Relaxed structures: P63/mmc TaS2(0001) on Fm-3m CeO2(111)

4 cells of TaS2(0001) on 3 of CeO2(111), with [2-1-10] along [1-21]; the film is strained by −0.1% and −0.1% in the plane and +0.1% along its normal. The learned potential PET-MAD placed the film on the substrate, for up to three pairs of terminations. DFT then relaxed up to 6 Å on each side of the interface, with the rest of the substrate held and the rest of the film rigid, and the same atoms of each slab alone.

The strained slab of P63/mmc TaS2(0001) alone (16 S and 8 Ta atoms), relaxed in r2SCAN+rVV10:
24
Lattice="0 6.6408 0 -5.7511 -3.3204 0 0 0 22.4" pbc="T T F"
S -3.804 -1.081 6.606
S -0.93 0.578 6.604
S -3.805 2.238 6.604
S -0.929 3.9 6.607
Ta -5.725 -1.09 8.162
Ta -2.847 0.576 8.163
Ta -5.722 2.238 8.163
Ta -2.851 3.892 8.162
S -3.805 -1.083 9.713
S -0.931 0.576 9.715
S -3.806 2.236 9.715
S -0.93 3.897 9.712
S -4.766 -2.741 12.683
S -1.89 -1.081 12.683
S -4.766 0.579 12.683
S -1.89 2.239 12.683
Ta -5.725 -1.083 14.229
Ta -2.85 0.577 14.229
Ta -5.725 2.237 14.229
Ta -2.85 3.897 14.229
S -4.768 -2.741 15.791
S -1.892 -1.081 15.791
S -4.768 0.579 15.791
S -1.892 2.239 15.791
